Relaxed structures: P4/mmm TiAl(001) on Fm-3m CdF2(111)

5 cells of TiAl(001) on 3 of CdF2(111), with [110] along [10-1]; the film is strained by −0.4% and −4.2% in the plane and +2.5% along its normal. The learned potential PET-MAD placed the film on the substrate, for up to three pairs of terminations. DFT then relaxed up to 6 Å on each side of the interface, with the rest of the substrate held and the rest of the film rigid, and the same atoms of each slab alone.

The interface (15 Al, 18 Cd, 36 F and 15 Ti atoms), relaxed in r2SCAN+rVV10:
84
Lattice="3.8031 0 0 -1.9016 9.8809 0 0 0 43.2" pbc="T T F"
F 0.002 0.004 6.895
F 1.903 3.297 6.895
F 0.002 6.591 6.895
Cd 1.905 1.1 7.673
Cd 0.004 4.394 7.673
Cd 1.905 7.687 7.673
F 0.002 2.197 8.469
F 1.904 5.491 8.469
F 0.002 8.784 8.469
F 1.903 1.099 10.013
F 0.001 4.393 10.013
F 1.903 7.686 10.013
Cd 0.001 2.196 10.775
Cd 1.902 5.489 10.775
Cd 0.001 8.783 10.775
F 3.803 0 11.558
F 1.901 3.293 11.558
F 0 6.587 11.558
F 0 2.196 13.097
F 1.902 5.489 13.097
F 0 8.783 13.097
Cd 0 0 13.873
Cd 1.902 3.294 13.873
Cd 0 6.587 13.873
F 1.902 1.098 14.65
F 0 4.391 14.65
F 1.902 7.685 14.65
F 0 0 16.202
F 1.902 3.294 16.202
F 0 6.587 16.202
Cd 1.902 1.098 16.979
Cd 0 4.391 16.979
Cd 1.902 7.685 16.979
F 0 2.196 17.755
F 1.902 5.489 17.755
F 0 8.783 17.755
F 0.01 4.362 19.301
F 1.881 7.68 19.25
F 1.886 1.159 19.356
Cd -0.036 8.728 20.031
Cd 0 2.25 20.113
Cd 1.897 5.514 20.079
F 1.852 9.815 20.749
F -0.018 6.595 20.782
F 1.941 3.407 21.04
F 0.125 2.053 22.373
F 1.864 5.795 22.358
F -0.089 8.733 22.438
Cd 1.785 9.84 22.954
Cd 1.638 3.616 23.377
Cd -0.017 6.371 23.473
F 1.563 8.196 24.593
F 1.408 0.009 24.733
F 3.199 1.585 24.739
Ti 0.411 4.795 25.989
Ti 2.236 6.767 26.005
Ti 2.386 2.835 26.138
Ti 0.39 8.756 26.183
Ti 0.448 0.891 26.283
Al 0.428 2.892 28.141
Al 2.311 4.832 28.089
Al 0.395 6.753 28.089
Al -1.496 8.72 28.143
Al 2.328 0.868 28.182
Ti 0.414 0.865 30.185
Ti 2.317 2.862 30.202
Ti 0.412 4.826 30.221
Ti 2.31 6.774 30.219
Ti 0.411 8.741 30.188
Al 2.313 0.862 32.27
Al 0.412 2.838 32.27
Al 2.313 4.814 32.27
Al 0.412 6.79 32.27
Al -1.49 8.766 32.27
Ti 0.413 0.862 34.355
Ti 2.315 2.838 34.355
Ti 0.413 4.814 34.355
Ti 2.315 6.79 34.355
Ti 0.413 8.766 34.355
Al 2.312 0.864 36.342
Al 0.41 2.841 36.342
Al 2.312 4.817 36.342
Al 0.41 6.793 36.342
Al -1.491 8.769 36.342

The strained slab of P4/mmm TiAl(001) alone (15 Al and 15 Ti atoms), relaxed in r2SCAN+rVV10:
30
Lattice="3.8031 0 0 -1.9016 9.8809 0 0 0 24" pbc="T T F"
Ti 0.395 0.879 6.849
Ti 2.296 2.855 6.849
Ti 0.393 4.831 6.849
Ti 2.294 6.807 6.849
Ti 0.394 8.783 6.849
Al 2.296 0.879 8.851
Al 0.394 2.855 8.851
Al 2.295 4.831 8.852
Al 0.393 6.808 8.851
Al -1.508 8.784 8.851
Ti 0.394 0.879 10.957
Ti 2.295 2.855 10.957
Ti 0.394 4.831 10.957
Ti 2.295 6.808 10.957
Ti 0.394 8.784 10.957
Al 2.295 0.879 13.015
Al 0.394 2.855 13.015
Al 2.295 4.831 13.015
Al 0.394 6.807 13.015
Al -1.508 8.784 13.015
Ti 0.395 0.879 15.1
Ti 2.296 2.855 15.1
Ti 0.395 4.831 15.1
Ti 2.296 6.808 15.1
Ti 0.395 8.784 15.1
Al 2.294 0.882 17.088
Al 0.392 2.858 17.088
Al 2.294 4.834 17.088
Al 0.392 6.81 17.088
Al -1.509 8.786 17.088

The interface (15 Al, 18 Cd, 36 F and 15 Ti atoms), relaxed in r2SCAN+rVV10:
84
Lattice="3.8031 0 0 -1.9016 9.8809 0 0 0 43.2" pbc="T T F"
F 0.002 0.004 6.809
F 1.903 3.297 6.809
F 0.002 6.591 6.809
Cd 1.905 1.1 7.587
Cd 0.004 4.394 7.587
Cd 1.905 7.687 7.587
F 0.002 2.197 8.383
F 1.904 5.491 8.383
F 0.002 8.784 8.383
F 1.903 1.099 9.926
F 0.001 4.393 9.926
F 1.903 7.686 9.926
Cd 0.001 2.196 10.689
Cd 1.902 5.489 10.689
Cd 0.001 8.783 10.689
F 3.803 0 11.472
F 1.901 3.293 11.472
F 0 6.587 11.472
F 0 2.196 13.011
F 1.902 5.489 13.011
F 0 8.783 13.011
Cd 0 0 13.787
Cd 1.902 3.294 13.787
Cd 0 6.587 13.787
F 1.902 1.098 14.563
F 0 4.391 14.563
F 1.902 7.685 14.563
F 0 0 16.116
F 1.902 3.294 16.116
F 0 6.587 16.116
Cd 1.902 1.098 16.892
Cd 0 4.391 16.892
Cd 1.902 7.685 16.892
F 0 2.196 17.668
F 1.902 5.489 17.668
F 0 8.783 17.668
F 1.902 1.048 19.246
F 0 4.416 19.22
F 1.902 7.76 19.263
Cd 1.902 5.546 19.9
Cd 0 2.138 19.968
Cd 0.001 8.824 20.092
F 1.901 3.289 20.622
F 0.001 6.624 20.785
F 0.001 0.019 20.99
F 1.903 5.526 22.258
F -0.001 2.329 22.377
F 0.002 8.729 22.583
Cd 1.899 3.432 22.815
Cd 0.002 6.586 23.052
Cd 0.001 0.035 23.501
F 0.005 4.513 24.365
F 1.904 6.727 24.468
F 1.91 2.245 24.564
Al 0.006 0.424 26.22
Al 0.005 4.47 26.194
Al 1.905 2.435 26.302
Al 1.905 6.535 26.255
Al 0.005 8.488 26.406
Ti 1.906 4.487 28.103
Ti 0.005 2.481 28.157
Ti 0.004 6.46 28.156
Ti 1.906 0.51 28.252
Ti 1.907 8.424 28.315
Al 0.004 0.534 30.346
Al 1.907 2.516 30.316
Al 0.004 4.473 30.3
Al 1.907 6.431 30.325
Al 0.005 8.419 30.359
Ti 1.906 0.522 32.408
Ti 0.005 2.498 32.408
Ti 1.906 4.474 32.408
Ti 0.005 6.45 32.408
Ti 1.906 8.427 32.408
Al 0.003 0.524 34.465
Al 1.905 2.5 34.465
Al 0.003 4.476 34.465
Al 1.905 6.452 34.465
Al 0.003 8.429 34.465
Ti 1.902 0.519 36.445
Ti 0.001 2.495 36.445
Ti 1.902 4.471 36.445
Ti 0.001 6.447 36.445
Ti 1.902 8.424 36.445

The strained slab of P4/mmm TiAl(001) alone (15 Al and 15 Ti atoms), relaxed in r2SCAN+rVV10:
30
Lattice="3.8031 0 0 -1.9016 9.8809 0 0 0 24" pbc="T T F"
Al 0.007 0.569 6.917
Al 1.908 2.545 6.917
Al 0.007 4.521 6.917
Al 1.908 6.497 6.917
Al 0.007 8.474 6.917
Ti 1.908 0.569 8.876
Ti 0.007 2.545 8.876
Ti 1.908 4.521 8.876
Ti 0.007 6.498 8.876
Ti 1.908 8.474 8.876
Al 0.007 0.569 10.986
Al 1.909 2.545 10.986
Al 0.007 4.521 10.986
Al 1.909 6.497 10.986
Al 0.007 8.473 10.987
Ti 1.909 0.568 13.05
Ti 0.008 2.544 13.05
Ti 1.909 4.52 13.05
Ti 0.008 6.497 13.05
Ti 1.909 8.473 13.05
Al 0.006 0.57 15.108
Al 1.908 2.546 15.108
Al 0.006 4.522 15.108
Al 1.908 6.498 15.108
Al 0.006 8.475 15.108
Ti 1.905 0.565 17.088
Ti 0.004 2.541 17.088
Ti 1.905 4.517 17.088
Ti 0.004 6.493 17.088
Ti 1.905 8.47 17.088
